Relaxed point defects in TiC (Fm-3m)

Each is one defect in a periodic cell, named by the atoms that it adds and removes. Nearby atoms may have rearranged, and its site needn't be the most stable one. Unless it was free, the lattice is the bulk crystal's, which may come from another functional.

One C vacancy (C35Ti36), relaxed in r2SCAN:
71
Lattice="0 -4.3277 8.6555 8.6555 0 4.3277 -4.3277 8.6555 0" pbc="T T T"
Ti 0.011 0.011 0.01
C -2.164 4.33 0.002
Ti 2.161 -0.102 2.162
C 0.02 0.015 2.164
C 4.314 0.012 2.164
Ti -0.102 2.162 2.167
Ti -2.181 4.325 2.16
C 0.014 4.316 2.164
C -2.162 6.507 2.163
Ti 0 6.492 2.164
C -0.001 -2.165 4.332
Ti 0.011 0.01 4.317
C 2.164 0.014 4.316
Ti 4.317 0.011 4.317
C 6.492 -0.002 4.326
C 0.015 2.164 4.308
C 4.316 2.164 4.314
Ti 6.492 2.164 4.328
C -2.165 4.332 4.329
Ti 0.01 4.317 4.317
C 2.164 4.308 4.313
Ti 4.317 4.317 4.318
Ti -2.16 6.475 4.325
C -0.002 6.491 4.33
Ti 2.167 6.512 4.335
C 4.328 6.492 4.328
Ti 2.162 2.167 4.43
Ti 0.003 -2.16 6.475
C 2.165 -2.162 6.507
C -0.002 -0.002 6.491
Ti 2.164 0 6.492
C 4.33 0.002 6.492
Ti 6.471 -0.007 6.494
C -2.165 2.165 6.49
Ti -0.007 2.167 6.512
C 2.163 2.162 6.476
Ti 4.325 2.16 6.508
C 6.507 2.163 6.49
Ti -2.156 4.315 6.478
C 0 4.328 6.492
Ti 2.156 4.341 6.505
C 4.332 4.329 6.493
Ti 0.007 6.489 6.471
C 2.165 6.49 6.493
Ti 4.315 6.478 6.484
Ti 2.166 -2.167 8.554
Ti 6.505 -2.156 8.643
Ti -2.167 2.144 8.648
C 0.012 -2.164 8.669
C 4.313 -2.164 8.675
Ti 0.011 -0.011 8.666
C 2.164 -0.014 8.667
Ti 4.317 -0.01 8.667
C 6.492 0 8.655
C 0.002 2.164 8.653
Ti 2.16 2.181 8.658
C 4.329 2.165 8.651
Ti 6.478 2.156 8.668
C -2.164 4.347 8.67
Ti -0.01 4.339 8.667
C 2.165 4.323 8.654
Ti 4.328 4.328 8.655
Ti 4.43 -2.162 10.816
C 6.476 -2.163 10.821
C 4.308 -0.015 10.819
Ti 6.512 0.007 10.817
Ti 2.167 0.102 10.821
C 2.162 2.148 10.82
Ti 4.341 2.178 10.827
Ti 2.181 4.33 10.823
C 4.323 4.327 10.818
